Relaxed structures from a DFT study of the FeB-type TiSi(010) / 4 atomic planes of hcp Ru(0001) / FeB-type TiSi(010) junction

They can include metastable forms and reference structures, such as a clean host or a free molecule. Learned potentials proposed many of the starting structures, and made any amorphous part.

The stack (Ru60Si86Ti86), relaxed in r2SCAN under constraints:
232
Lattice="8.1704 0 0 -1.0572 11.8218 0 0 0 47" pbc="T T F"
Si 6.336 0.058 6.5
Si 1.365 1.193 6.5
Ti 4.085 1.574 6.5
Ti 7.381 2.586 6.5
Si 3.26 3.998 6.5
Si 6.459 5.134 6.5
Ti 1.009 5.514 6.5
Ti 4.305 6.527 6.5
Si 0.184 7.939 6.5
Si 3.383 9.074 6.5
Ti 6.103 9.455 6.5
Ti 1.229 10.467 6.5
Ti 8.15 0.027 8.322
Si 2.7 0.408 8.322
Si 5.899 1.543 8.322
Ti 1.778 2.955 8.322
Ti 5.074 3.968 8.322
Si -0.376 4.348 8.322
Si 2.824 5.484 8.322
Ti 6.873 6.896 8.322
Ti 1.999 7.908 8.322
Si 4.719 8.289 8.322
Si -0.252 9.424 8.322
Ti 3.797 10.837 8.322
Si 6.336 0.058 10.144
Si 1.365 1.193 10.144
Ti 4.085 1.574 10.144
Ti 7.381 2.586 10.144
Si 3.26 3.998 10.144
Si 6.459 5.134 10.144
Ti 1.009 5.514 10.144
Ti 4.305 6.527 10.144
Si 0.184 7.939 10.144
Si 3.383 9.074 10.144
Ti 6.103 9.455 10.144
Ti 1.229 10.467 10.144
Ti 8.147 0.023 11.982
Si 2.683 0.405 11.973
Si 5.885 1.534 11.965
Ti 1.779 2.954 11.983
Ti 5.075 3.963 11.957
Si -0.374 4.349 11.965
Si 2.822 5.484 11.972
Ti 6.878 6.899 11.973
Ti 2.013 7.916 11.983
Si 4.721 8.293 11.962
Si -0.239 9.418 11.966
Ti 3.787 10.845 11.956
Si 6.301 0.038 13.778
Si 1.361 1.177 13.819
Ti 4.051 1.555 13.8
Ti 7.364 2.567 13.771
Si 3.268 4.023 13.784
Si 6.444 5.127 13.763
Ti 1.012 5.495 13.814
Ti 4.297 6.552 13.796
Si 0.205 7.922 13.797
Si 3.414 9.122 13.78
Ti 6.129 9.456 13.77
Ti 1.222 10.464 13.8
Ti 5.085 3.958 15.54
Si 5.882 1.492 15.588
Ti 1.797 2.994 15.554
Si 7.702 4.329 15.598
Ti 6.841 6.857 15.561
Ti 2.087 7.961 15.573
Si 4.727 8.385 15.596
Si -0.222 9.31 15.629
Ti 7.04 11.797 15.566
Si 2.576 0.394 15.721
Si 2.871 5.447 15.706
Ti 3.765 10.869 15.671
Ti 4.112 1.575 17.395
Ti 7.269 2.528 17.423
Ti 6.164 9.542 17.413
Ti 0.906 5.255 17.482
Ti 4.464 6.756 17.466
Ti 1.206 10.257 17.48
Si 6.147 0.063 17.693
Si 6.232 4.921 17.72
Si 3.564 9.315 17.7
Ti 3.547 4.189 17.84
Si 0.422 0.197 17.995
Si 1.645 2.588 17.995
Si 7.31 7.266 17.961
Si 1.879 7.54 18.007
Ru 3.389 11.263 19.601
Ru 5.888 1.748 19.651
Ru 7.382 4.152 19.694
Ru 3.307 6.467 19.748
Ru 4.761 8.831 19.728
Ru -0.697 8.911 19.729
Ru 0.418 1.788 19.827
Ru 3.188 1.786 19.757
Ru 0.577 6.492 19.792
Ru 5.997 6.47 19.826
Ru 2.022 8.972 19.825
Ru 0.718 11.25 19.83
Ru 6.122 11.177 19.797
Ru 1.872 4.164 19.853
Ru 4.7 4.152 19.869
Ru 0.393 0.208 21.926
Ru 3.16 0.207 21.862
Ru 5.831 0.221 21.85
Ru 4.572 2.549 21.898
Ru 1.826 2.576 21.934
Ru 7.255 2.595 21.894
Ru 0.523 4.945 21.95
Ru 3.255 4.934 21.919
Ru 1.945 7.29 21.93
Ru 4.657 7.286 21.88
Ru 7.391 7.316 21.917
Ru 6.113 9.636 21.886
Ru 0.649 9.671 21.91
Ru 3.421 9.687 21.859
Ru 6.028 4.945 21.955
Ru 3.431 11.23 23.944
Ru 6.097 11.23 23.939
Ru 0.439 1.804 23.995
Ru 3.185 1.777 23.96
Ru 5.927 1.758 23.999
Ru 1.851 4.146 24.031
Ru 4.619 4.145 23.967
Ru 7.351 4.132 24.043
Ru 0.534 6.488 24.034
Ru 3.305 6.504 23.984
Ru 6.012 6.538 24.008
Ru -0.702 8.889 24.014
Ru 2.01 8.885 23.964
Ru 4.734 8.859 23.977
Ru 0.699 11.241 23.974
Ru 0.312 0.201 26.024
Ru 3.14 0.189 26.041
Ru 1.824 2.567 26.136
Ru 4.594 2.565 26.067
Ru 3.236 4.925 26.064
Ru 6.003 4.998 26.096
Ru 1.932 7.203 26.068
Ru 0.648 9.708 26.145
Ru 3.378 9.683 26.101
Ru 6.128 9.704 26.068
Ru 5.8 0.201 26.199
Ru 7.295 2.605 26.243
Ru 4.651 7.264 26.165
Ru 7.364 7.343 26.165
Ru 0.566 4.912 26.292
Si 3.366 1.766 27.899
Si 4.589 4.156 27.898
Si 2.076 8.635 27.887
Si 4.815 8.909 27.933
Ti 1.465 0.164 28.053
Si 7.035 4.29 28.2
Si 0.39 6.86 28.194
Si 5.893 11.254 28.173
Ti 2.748 5.918 28.414
Ti -0.509 9.419 28.427
Ti 3.048 10.919 28.412
Ti 5.913 1.825 28.47
Ti 0.899 2.778 28.498
Ti 5.96 6.633 28.481
Si 2.435 3.96 30.173
Ti 0.189 5.306 30.223
Si 1.084 10.728 30.188
Si 5.48 0.025 30.295
Ti 3.215 1.359 30.34
Si 7.3 2.862 30.305
Ti 5.085 4.378 30.328
Si 4.176 6.865 30.264
Si 7.397 7.79 30.297
Ti 1.867 8.214 30.32
Ti 5.284 9.318 30.332
Ti 8.097 0.396 30.354
Si 1.744 0.33 32.109
Ti 5.818 1.786 32.122
Ti 0.961 2.798 32.093
Si 3.651 3.176 32.074
Si 6.881 4.315 32.115
Ti 2.733 5.711 32.093
Ti 5.996 6.719 32.123
Si 0.54 7.053 32.113
Si 3.75 8.253 32.096
Ti -0.342 9.623 32.097
Ti 2.943 10.68 32.08
Si 5.681 11.048 32.13
Si 5.386 0.004 33.928
Ti 8.108 0.39 33.936
Ti 3.233 1.399 33.91
Si 7.298 2.819 33.928
Si 2.329 3.948 33.92
Ti 5.035 4.33 33.911
Ti 0.168 5.33 33.937
Si 4.194 6.757 33.927
Si 7.404 7.882 33.931
Ti 1.942 8.259 33.91
Ti 5.247 9.276 33.92
Si 1.133 10.691 33.921
Si 1.753 0.355 35.748
Ti 5.802 1.767 35.748
Ti 0.928 2.779 35.748
Si 3.648 3.16 35.748
Si 6.848 4.295 35.748
Ti 2.726 5.707 35.748
Ti 6.023 6.72 35.748
Si 0.572 7.1 35.748
Si 3.772 8.236 35.748
Ti -0.349 9.648 35.748
Ti 2.947 10.66 35.748
Si 5.667 11.041 35.748
Si 5.389 0.005 37.57
Ti 8.109 0.385 37.57
Ti 3.235 1.398 37.57
Si 7.284 2.81 37.57
Si 2.313 3.945 37.57
Ti 5.033 4.326 37.57
Ti 0.159 5.338 37.57
Si 4.208 6.75 37.57
Si 7.407 7.886 37.57
Ti 1.957 8.267 37.57
Ti 5.253 9.279 37.57
Si 1.132 10.691 37.57
Si 1.753 0.355 39.392
Ti 5.802 1.767 39.392
Ti 0.928 2.779 39.392
Si 3.648 3.16 39.392
Si 6.848 4.295 39.392
Ti 2.726 5.707 39.392
Ti 6.023 6.72 39.392
Si 0.572 7.1 39.392
Si 3.772 8.236 39.392
Ti -0.349 9.648 39.392
Ti 2.947 10.66 39.392
Si 5.667 11.041 39.392

The stack (Ru60Si86Ti86), relaxed in r2SCAN under constraints:
232
Lattice="8.1704 0 0 -1.0572 11.8218 0 0 0 47" pbc="T T F"
Si 6.349 0.029 6.5
Si 1.378 1.164 6.5
Ti 4.098 1.545 6.5
Ti 7.394 2.557 6.5
Si 3.273 3.969 6.5
Si 6.473 5.105 6.5
Ti 1.022 5.485 6.5
Ti 4.319 6.498 6.5
Si 0.197 7.91 6.5
Si 3.397 9.046 6.5
Ti 6.117 9.426 6.5
Ti 1.243 10.438 6.5
Si 2.713 0.379 8.322
Si 5.913 1.514 8.322
Ti 1.792 2.926 8.322
Ti 5.088 3.939 8.322
Si -0.363 4.319 8.322
Si 2.837 5.455 8.322
Ti 6.886 6.867 8.322
Ti 2.012 7.879 8.322
Si 4.732 8.26 8.322
Si -0.239 9.396 8.322
Ti 3.81 10.808 8.322
Ti 7.107 11.82 8.322
Si 6.349 0.029 10.144
Si 1.378 1.164 10.144
Ti 4.098 1.545 10.144
Ti 7.394 2.557 10.144
Si 3.273 3.969 10.144
Si 6.473 5.105 10.144
Ti 1.022 5.485 10.144
Ti 4.319 6.498 10.144
Si 0.197 7.91 10.144
Si 3.397 9.046 10.144
Ti 6.117 9.426 10.144
Ti 1.243 10.438 10.144
Si 2.715 0.379 11.965
Si 5.911 1.515 11.971
Ti 1.797 2.929 11.973
Ti 5.103 3.947 11.983
Si -0.36 4.324 11.962
Si 2.85 5.448 11.966
Ti 6.876 6.876 11.956
Ti 2.009 7.876 11.982
Si 4.715 8.257 11.974
Si -0.253 9.387 11.965
Ti 3.811 10.806 11.982
Ti 7.108 11.816 11.957
Si 6.358 0.054 13.782
Si 1.364 1.157 13.763
Ti 4.101 1.525 13.814
Ti 7.387 2.583 13.794
Si 3.293 3.953 13.797
Si 6.505 5.153 13.78
Ti 1.047 5.487 13.771
Ti 4.31 6.494 13.802
Si 0.164 7.891 13.779
Si 3.392 9.03 13.819
Ti 6.083 9.407 13.8
Ti 1.225 10.42 13.773
Ti -1.054 11.81 15.537
Si 2.62 0.359 15.602
Ti 1.76 2.888 15.561
Ti 5.175 3.991 15.567
Si -0.355 4.415 15.598
Si 2.866 5.337 15.633
Ti 1.959 7.825 15.567
Si -0.254 9.342 15.59
Ti 3.83 10.849 15.552
Si 5.961 1.479 15.7
Ti 6.856 6.9 15.67
Si 4.608 8.248 15.719
Ti 1.081 5.569 17.417
Ti 6.142 9.431 17.391
Ti 1.125 10.378 17.431
Ti 4.002 1.293 17.478
Ti 7.547 2.786 17.469
Ti 4.301 6.293 17.473
Si 1.153 0.956 17.72
Si 6.657 5.355 17.709
Si 0.004 7.909 17.703
Ti 6.636 0.221 17.829
Si 2.234 3.3 17.962
Si 4.966 3.584 18.002
Si 2.456 8.044 17.995
Si 3.674 10.447 17.992
Ru 6.48 7.289 19.614
Ru 2.302 0.187 19.699
Ru 6.392 2.495 19.733
Ru -0.321 4.868 19.743
Ru 2.397 4.94 19.739
Ru -0.255 9.59 19.66
Ru 5.211 9.621 19.744
Ru 0.913 2.505 19.821
Ru 3.671 2.527 19.79
Ru 5.108 4.999 19.835
Ru 1.048 7.206 19.806
Ru 3.812 7.279 19.833
Ru 2.452 9.635 19.825
Ru 4.967 0.192 19.865
Ru 7.788 0.173 19.858
Ru -0.315 8.048 21.849
Ru 0.932 0.971 21.933
Ru 3.626 0.988 21.94
Ru 6.35 0.982 21.917
Ru 2.318 3.341 21.914
Ru 5.031 3.334 21.937
Ru 7.733 3.319 21.885
Ru 1.039 5.662 21.895
Ru 3.751 5.705 21.929
Ru 6.497 5.717 21.874
Ru 2.449 8.055 21.927
Ru 5.183 8.06 21.89
Ru 1.11 10.432 21.865
Ru 3.861 10.426 21.924
Ru 6.573 10.395 21.888
Ru 1.06 7.271 23.927
Ru -0.24 9.613 23.944
Ru 2.253 0.158 23.988
Ru 4.966 0.183 24.019
Ru 7.69 0.166 23.967
Ru 0.937 2.569 23.975
Ru 3.657 2.558 24.049
Ru 6.345 2.552 24.013
Ru -0.365 4.897 23.958
Ru 2.403 4.895 24.011
Ru 5.088 4.891 24.036
Ru 3.826 7.271 24.016
Ru 6.495 7.273 23.99
Ru 5.172 9.601 24.015
Ru 2.485 9.66 23.963
Ru 0.872 0.995 26.043
Ru 1.062 5.705 26.03
Ru -0.293 8.038 26.046
Ru 6.572 10.335 26.042
Ru 3.612 0.973 26.116
Ru 6.322 0.994 26.091
Ru 7.724 3.301 26.082
Ru 6.476 5.71 26.084
Ru 2.466 8.103 26.055
Ru 1.124 10.343 26.097
Ru 2.222 3.313 26.195
Ru 3.749 5.72 26.181
Ru 3.818 10.463 26.177
Ru 5.208 8.034 26.304
Ru 4.916 3.329 26.467
Si 7.704 0.022 27.828
Si -0.13 4.947 27.87
Si 1.115 7.279 27.876
Ti 1.021 11.674 28.019
Si 5.139 9.998 28.144
Si 3.187 2.313 28.213
Si 3.573 7.292 28.152
Si 6.383 3.281 28.26
Ti 5.247 0.82 28.416
Ti 0.576 2.31 28.422
Ti 2.409 4.894 28.412
Ti 5.598 5.776 28.435
Ti -0.675 9.074 28.379
Ti 2.624 9.602 28.457
Si 7.169 7.063 30.077
Ti 4.93 8.405 30.144
Si 6.887 1.982 30.197
Ti 4.658 3.483 30.195
Si 3.848 5.937 30.244
Si 0.82 10.049 30.183
Si 3.969 10.913 30.235
Si 2.039 3.167 30.281
Ti -0.232 4.482 30.291
Ti 1.652 7.491 30.288
Ti 6.67 11.365 30.255
Ti 2.969 0.658 30.382
Ti 5.445 0.93 32.044
Ti 0.578 1.992 32.045
Si 6.453 3.459 32.046
Ti 5.696 5.925 32.024
Si 0.207 6.309 32.011
Ti -0.672 8.844 31.998
Si 5.304 10.182 32.041
Si 3.325 2.399 32.104
Ti 2.377 4.931 32.091
Si 3.466 7.431 32.053
Ti 2.594 9.839 32.084
Si 0.344 11.38 32.067
Ti -0.202 4.534 33.845
Ti 1.612 7.457 33.849
Ti 2.892 0.591 33.873
Si 6.929 2.003 33.866
Si 1.958 3.144 33.885
Ti 4.683 3.534 33.894
Si 3.876 5.955 33.874
Si 7.073 7.087 33.855
Ti 4.916 8.463 33.875
Si 0.771 9.884 33.871
Si 3.991 11.009 33.876
Ti 6.692 11.393 33.857
Ti 5.455 0.96 35.694
Ti 0.581 1.972 35.694
Si 3.301 2.353 35.694
Si 6.5 3.489 35.694
Ti 2.379 4.901 35.694
Ti 5.675 5.913 35.694
Si 0.225 6.293 35.694
Si 3.425 7.429 35.694
Ti -0.697 8.841 35.694
Ti 2.6 9.854 35.694
Si 5.32 10.234 35.694
Si 0.349 11.37 35.694
Ti 2.887 0.591 37.516
Si 6.937 2.003 37.516
Si 1.966 3.139 37.516
Ti 4.686 3.519 37.516
Ti -0.188 4.531 37.516
Si 3.861 5.943 37.516
Si 7.06 7.079 37.516
Ti 1.61 7.46 37.516
Ti 4.906 8.472 37.516
Si 0.785 9.884 37.516
Si 3.984 11.02 37.516
Ti 6.704 11.4 37.516
Ti 5.455 0.96 39.338
Ti 0.581 1.972 39.338
Si 3.301 2.353 39.338
Si 6.5 3.489 39.338
Ti 2.379 4.901 39.338
Ti 5.675 5.913 39.338
Si 0.225 6.293 39.338
Si 3.425 7.429 39.338
Ti -0.697 8.841 39.338
Ti 2.6 9.854 39.338
Si 5.32 10.234 39.338
Si 0.349 11.37 39.338

The stack (Ru60Si86Ti86), relaxed in r2SCAN under constraints:
232
Lattice="8.1704 0 0 -1.0572 11.8218 0 0 0 47" pbc="T T F"
Si 6.246 0.019 6.5
Si 1.275 1.155 6.5
Ti 3.995 1.536 6.5
Ti 7.292 2.548 6.5
Si 3.17 3.96 6.5
Si 6.37 5.096 6.5
Ti 0.92 5.476 6.5
Ti 4.216 6.489 6.5
Si 0.095 7.901 6.5
Si 3.294 9.036 6.5
Ti 6.014 9.417 6.5
Ti 1.14 10.429 6.5
Si 2.611 0.369 8.322
Si 5.81 1.505 8.322
Ti 1.689 2.917 8.322
Ti 4.985 3.93 8.322
Si 7.705 4.31 8.322
Si 2.734 5.446 8.322
Ti 6.783 6.858 8.322
Ti 1.909 7.87 8.322
Si 4.629 8.251 8.322
Si -0.342 9.386 8.322
Ti 3.708 10.798 8.322
Ti 7.004 11.811 8.322
Si 6.246 0.019 10.144
Si 1.275 1.155 10.144
Ti 3.995 1.536 10.144
Ti 7.292 2.548 10.144
Si 3.17 3.96 10.144
Si 6.37 5.096 10.144
Ti 0.92 5.476 10.144
Ti 4.216 6.489 10.144
Si 0.095 7.901 10.144
Si 3.294 9.036 10.144
Ti 6.014 9.417 10.144
Ti 1.14 10.429 10.144
Ti 7.006 11.796 11.945
Si 2.618 0.365 11.953
Si 5.818 1.505 11.972
Ti 1.684 2.917 11.965
Ti 4.997 3.937 11.982
Si 7.698 4.321 11.963
Si 2.747 5.446 11.968
Ti 6.773 6.867 11.963
Ti 1.907 7.873 11.989
Si 4.616 8.243 11.983
Si -0.358 9.375 11.964
Ti 3.721 10.796 11.994
Si 1.25 1.11 13.735
Ti 1.142 10.398 13.746
Si 6.292 0.048 13.794
Ti 3.999 1.517 13.793
Ti 7.3 2.578 13.796
Si 3.174 3.95 13.772
Si 6.384 5.148 13.798
Ti 0.925 5.491 13.756
Ti 4.191 6.486 13.84
Si 0.051 7.899 13.786
Si 3.312 9.021 13.827
Ti 5.993 9.405 13.814
Ti 1.609 2.851 15.458
Ti 1.866 7.838 15.546
Ti 3.749 10.846 15.549
Ti 8.088 0.025 15.645
Si 2.536 0.341 15.554
Si 5.859 1.524 15.643
Ti 5.017 3.961 15.581
Si 7.719 4.416 15.604
Si -0.331 9.395 15.595
Si 2.701 5.281 15.657
Ti 6.758 6.923 15.695
Si 4.522 8.267 15.763
Ti 3.998 1.192 17.413
Ti 7.501 2.689 17.421
Ti 0.894 5.724 17.378
Ti 6.094 9.554 17.409
Ti 1.115 10.437 17.419
Ti 4.191 6.258 17.466
Si 6.368 0.226 17.586
Si 1.386 1.193 17.629
Si 6.55 5.333 17.698
Si -0.054 8.039 17.68
Ti 2.506 3.655 17.823
Si 5.046 3.481 18.008
Si 2.399 8.055 17.958
Si 3.648 10.381 17.972
Ru 7.816 0.182 19.413
Ru 6.477 7.302 19.541
Ru 2.349 0.189 19.644
Ru 5.017 0.204 19.75
Ru 0.962 2.534 19.723
Ru -0.304 4.87 19.673
Ru -0.232 9.608 19.665
Ru 3.698 2.504 19.785
Ru 6.421 2.514 19.751
Ru 2.382 4.984 19.759
Ru 5.11 4.994 19.793
Ru 1.041 7.224 19.769
Ru 3.8 7.288 19.788
Ru 2.453 9.622 19.811
Ru 5.21 9.62 19.769
Ru 6.396 0.939 21.811
Ru 0.935 0.956 21.793
Ru 7.781 3.322 21.812
Ru 6.513 5.722 21.823
Ru 5.184 8.046 21.828
Ru -0.295 8.059 21.822
Ru 6.622 10.438 21.798
Ru 3.63 0.948 21.874
Ru 2.328 3.348 21.852
Ru 5.046 3.327 21.868
Ru 1.022 5.686 21.879
Ru 3.747 5.715 21.893
Ru 2.422 8.052 21.915
Ru 1.133 10.443 21.852
Ru 3.869 10.432 21.889
Ru 7.736 0.187 23.869
Ru 6.412 2.523 23.892
Ru 0.966 2.552 23.905
Ru -0.34 4.891 23.933
Ru 5.112 4.911 23.917
Ru 6.529 7.29 23.91
Ru -0.202 9.617 23.932
Ru 5.232 9.629 23.896
Ru 2.283 0.18 23.962
Ru 4.974 0.192 23.956
Ru 3.645 2.516 23.961
Ru 2.378 4.917 23.972
Ru 1.053 7.282 23.991
Ru 3.763 7.299 23.974
Ru 2.479 9.622 23.986
Ru 0.948 1.015 26.016
Ru 6.359 0.951 25.996
Ru 5.049 3.244 25.991
Ru 7.777 3.255 26.025
Ru 3.738 5.724 26.033
Ru 6.46 5.734 26
Ru 5.142 8.035 26.034
Ru 3.891 10.441 26.015
Ru 6.648 10.438 25.973
Ru 2.292 3.369 26.112
Ru 1.026 5.704 26.062
Ru -0.361 8.049 26.14
Ru 1.163 10.453 26.12
Ru 3.681 0.937 26.243
Ru 2.342 8.056 26.373
Si 7.76 0.183 27.826
Si 5.113 4.758 27.777
Si 5.453 9.679 27.812
Ti 7.652 4.583 27.962
Si 2.043 0.2 28.105
Si 3.609 2.905 28.086
Si 0.601 7.046 28.155
Si 3.79 8.013 28.198
Ti 5.967 1.981 28.318
Ti 1.093 2.514 28.406
Ti 2.657 5.549 28.363
Ti 6.16 7.046 28.372
Ti -0.184 9.623 28.365
Ti 3.007 10.506 28.375
Si 4.579 11.793 30.021
Ti 3.4 1.315 30.089
Si 7.458 2.958 30.127
Si 4.299 6.715 30.141
Ti 2.07 8.214 30.139
Ti 0.122 0.401 30.239
Si 2.439 3.822 30.181
Ti 5.141 4.278 30.203
Si -0.548 7.898 30.23
Ti 5.353 9.215 30.235
Si 1.261 10.666 30.189
Ti 0.379 5.387 30.326
Ti 5.968 1.753 31.943
Si 1.937 0.34 31.998
Ti 1.063 2.748 32.028
Si 3.774 3.091 31.986
Si 6.984 4.288 32.012
Ti 2.859 5.661 31.988
Ti 6.16 6.722 31.991
Si 0.739 7.129 32.049
Si 3.867 8.19 31.99
Ti -0.211 9.662 32.038
Ti 3.109 10.656 31.97
Si 5.789 11.039 31.957
Ti 0.082 0.366 33.795
Ti 3.386 1.372 33.821
Si 7.412 2.793 33.816
Si 2.461 3.918 33.821
Ti 5.162 4.302 33.802
Ti 0.305 5.322 33.819
Si 4.341 6.734 33.811
Si -0.629 7.874 33.831
Ti 2.096 8.264 33.839
Ti 5.381 9.265 33.79
Si 1.289 10.686 33.82
Si 4.485 11.818 33.801
Si 1.895 0.338 35.639
Ti 5.944 1.75 35.639
Ti 1.07 2.763 35.639
Si 3.79 3.143 35.639
Si 6.989 4.279 35.639
Ti 2.868 5.691 35.639
Ti 6.164 6.703 35.639
Si 0.714 7.084 35.639
Si 3.913 8.219 35.639
Ti -0.208 9.632 35.639
Ti 3.088 10.644 35.639
Si 5.808 11.024 35.639
Ti 0.08 0.369 37.461
Ti 3.376 1.381 37.461
Si 7.425 2.793 37.461
Si 2.454 3.929 37.461
Ti 5.174 4.309 37.461
Ti 0.3 5.322 37.461
Si 4.349 6.734 37.461
Si -0.621 7.869 37.461
Ti 2.098 8.25 37.461
Ti 5.395 9.262 37.461
Si 1.273 10.674 37.461
Si 4.473 11.81 37.461
Si 1.895 0.338 39.283
Ti 5.944 1.75 39.283
Ti 1.07 2.763 39.283
Si 3.79 3.143 39.283
Si 6.989 4.279 39.283
Ti 2.868 5.691 39.283
Ti 6.164 6.703 39.283
Si 0.714 7.084 39.283
Si 3.913 8.219 39.283
Ti -0.208 9.632 39.283
Ti 3.088 10.644 39.283
Si 5.808 11.024 39.283

The stack (Ru60Si85Ti85), relaxed in r2SCAN under constraints:
230
Lattice="8.1704 0 0 -1.0572 11.8218 0 0 0 47" pbc="T T F"
Si 6.349 0.029 6.5
Si 1.378 1.164 6.5
Ti 4.098 1.545 6.5
Ti 7.394 2.557 6.5
Si 3.273 3.969 6.5
Si 6.473 5.105 6.5
Ti 1.022 5.485 6.5
Ti 4.319 6.498 6.5
Si 0.197 7.91 6.5
Si 3.397 9.046 6.5
Ti 6.117 9.426 6.5
Ti 1.243 10.438 6.5
Si 2.713 0.379 8.322
Si 5.913 1.514 8.322
Ti 1.792 2.926 8.322
Ti 5.088 3.939 8.322
Si -0.363 4.319 8.322
Si 2.837 5.455 8.322
Ti 6.886 6.867 8.322
Ti 2.012 7.879 8.322
Si 4.732 8.26 8.322
Si -0.239 9.396 8.322
Ti 3.81 10.808 8.322
Ti 7.107 11.82 8.322
Si 6.349 0.029 10.144
Si 1.378 1.164 10.144
Ti 4.098 1.545 10.144
Ti 7.394 2.557 10.144
Si 3.273 3.969 10.144
Si 6.473 5.105 10.144
Ti 1.022 5.485 10.144
Ti 4.319 6.498 10.144
Si 0.197 7.91 10.144
Si 3.397 9.046 10.144
Ti 6.117 9.426 10.144
Ti 1.243 10.438 10.144
Si 2.715 0.379 11.965
Si 5.911 1.514 11.971
Ti 1.797 2.929 11.973
Ti 5.103 3.946 11.983
Si -0.36 4.324 11.962
Si 2.851 5.448 11.966
Ti 6.877 6.876 11.956
Ti 2.009 7.876 11.983
Si 4.715 8.258 11.973
Si -0.253 9.386 11.965
Ti 3.811 10.806 11.983
Ti 7.107 11.815 11.957
Si 6.356 0.053 13.784
Si 1.362 1.156 13.763
Ti 4.1 1.525 13.813
Ti 7.386 2.583 13.795
Si 3.294 3.953 13.797
Si 6.504 5.154 13.78
Ti 1.048 5.488 13.768
Ti 4.311 6.495 13.802
Si 0.164 7.891 13.778
Si 3.394 9.029 13.82
Ti 6.084 9.407 13.799
Ti 1.227 10.419 13.77
Ti -1.056 11.809 15.539
Si 2.618 0.358 15.598
Ti 1.758 2.886 15.56
Ti 5.177 3.992 15.571
Si -0.353 4.415 15.595
Si 2.865 5.338 15.629
Ti 1.96 7.828 15.566
Si -0.255 9.344 15.588
Ti 3.828 10.847 15.555
Si 5.96 1.478 15.703
Ti 6.857 6.901 15.673
Si 4.612 8.249 15.724
Ti 1.082 5.574 17.411
Ti 6.151 9.438 17.396
Ti 1.136 10.376 17.421
Ti 3.994 1.287 17.477
Ti 7.556 2.789 17.465
Ti 4.295 6.288 17.473
Si 1.142 0.943 17.721
Si 6.653 5.347 17.702
Si 0.006 7.915 17.701
Ti 6.627 0.227 17.842
Si 2.22 3.291 17.963
Si 4.966 3.57 18.003
Si 2.454 8.043 17.997
Si 3.678 10.436 17.998
Ru 6.484 7.289 19.636
Ru -0.253 9.59 19.648
Ru 2.302 0.176 19.684
Ru 6.399 2.495 19.744
Ru -0.32 4.855 19.723
Ru 2.389 4.942 19.718
Ru 0.917 2.496 19.837
Ru 3.665 2.517 19.787
Ru 5.109 5 19.82
Ru 1.044 7.204 19.809
Ru 3.806 7.277 19.842
Ru 2.445 9.631 19.825
Ru 5.218 9.631 19.768
Ru 4.959 0.186 19.862
Ru 7.794 0.173 19.871
Ru 6.354 0.948 21.922
Ru 3.605 0.962 21.936
Ru 5.048 3.324 21.904
Ru 7.756 3.324 21.888
Ru 2.312 3.354 21.912
Ru 1.015 5.677 21.899
Ru 3.728 5.688 21.901
Ru 6.517 5.707 21.865
Ru 5.205 8.048 21.868
Ru -0.278 8.067 21.874
Ru 2.413 8.057 21.94
Ru 1.116 10.441 21.901
Ru 3.838 10.412 21.934
Ru 6.612 10.401 21.887
Ru 0.946 0.969 21.956
Ru 5.105 4.908 23.948
Ru 3.807 7.261 23.934
Ru 5.222 9.629 23.93
Ru 4.941 0.158 24.015
Ru 7.717 0.159 23.99
Ru 3.661 2.536 23.966
Ru 6.409 2.53 23.956
Ru 0.949 2.573 24.009
Ru -0.347 4.899 24.031
Ru 2.336 4.928 24.028
Ru 1.049 7.249 24.034
Ru 6.556 7.255 23.959
Ru -0.22 9.641 24.025
Ru 2.435 9.644 24.032
Ru 2.267 0.148 24.076
Ru 5.028 3.3 26.02
Ru 3.726 5.696 26.043
Ru 5.164 8.058 25.985
Ru 6.319 0.945 26.075
Ru 0.876 1.034 26.103
Ru 7.744 3.31 26.115
Ru 2.379 3.39 26.096
Ru 6.375 5.681 26.106
Ru 2.49 8.052 26.087
Ru 3.858 10.335 26.083
Ru 6.525 10.452 26.053
Ru 3.636 1.016 26.181
Ru -0.314 8.103 26.153
Ru 0.918 5.72 26.448
Ru 1.12 10.459 26.516
Si 4.146 8.669 28.043
Si 2.162 0.666 28.091
Si 5.47 1.918 28.071
Si 7.358 4.747 28.08
Si 2.538 5.823 28.126
Si -0.662 9.691 28.093
Ti 7.698 0.361 28.235
Ti 1.272 3.246 28.25
Ti 4.684 4.384 28.249
Ti 6.417 7.259 28.229
Ti 1.467 8.196 28.313
Ti 3.347 11.225 28.298
Si 5.911 0.431 30.038
Si 0.936 1.493 30.044
Ti 3.621 1.863 29.984
Ti 6.951 2.938 30.011
Si 2.818 4.323 30.012
Si 6.069 5.484 30.045
Ti 0.584 5.843 29.993
Si 2.959 9.392 30.038
Ti 5.648 9.788 30.025
Ti 0.775 10.769 30.01
Ti 3.871 6.856 30.075
Si -0.301 8.277 30.074
Si 5.444 1.891 31.841
Si 2.37 5.808 31.848
Ti 7.704 0.372 31.883
Si 2.258 0.726 31.851
Ti 1.344 3.28 31.865
Ti 4.638 4.319 31.856
Si 7.367 4.684 31.853
Ti 6.424 7.237 31.894
Ti 1.553 8.246 31.874
Si 4.275 8.631 31.862
Si -0.708 9.77 31.862
Ti 3.364 11.176 31.86
Si 5.886 0.408 33.679
Si 0.933 1.526 33.68
Ti 3.636 1.912 33.67
Ti 6.945 2.917 33.67
Si 2.818 4.34 33.676
Si 6.025 5.461 33.681
Ti 0.565 5.856 33.677
Ti 3.865 6.857 33.67
Si -0.26 8.284 33.685
Si 2.945 9.412 33.681
Ti 5.655 9.802 33.679
Ti 0.789 10.798 33.675
Ti 7.708 0.364 35.501
Si 2.258 0.744 35.501
Si 5.457 1.88 35.501
Ti 1.336 3.292 35.501
Ti 4.632 4.304 35.501
Si 7.352 4.685 35.501
Si 2.382 5.82 35.501
Ti 6.431 7.233 35.501
Ti 1.557 8.245 35.501
Si 4.276 8.625 35.501
Si -0.694 9.761 35.501
Ti 3.355 11.173 35.501
Si 5.893 0.394 37.323
Si 0.923 1.53 37.323
Ti 3.643 1.91 37.323
Ti 6.939 2.923 37.323
Si 2.818 4.335 37.323
Si 6.017 5.47 37.323
Ti 0.567 5.851 37.323
Ti 3.863 6.863 37.323
Si -0.258 8.275 37.323
Si 2.941 9.411 37.323
Ti 5.661 9.792 37.323
Ti 0.787 10.804 37.323
Ti 7.708 0.364 39.146
Si 2.258 0.744 39.146
Si 5.457 1.88 39.146
Ti 1.336 3.292 39.146
Ti 4.632 4.304 39.146
Si 7.352 4.685 39.146
Si 2.382 5.82 39.146
Ti 6.431 7.233 39.146
Ti 1.557 8.245 39.146
Si 4.276 8.625 39.146
Si -0.694 9.761 39.146
Ti 3.355 11.173 39.146
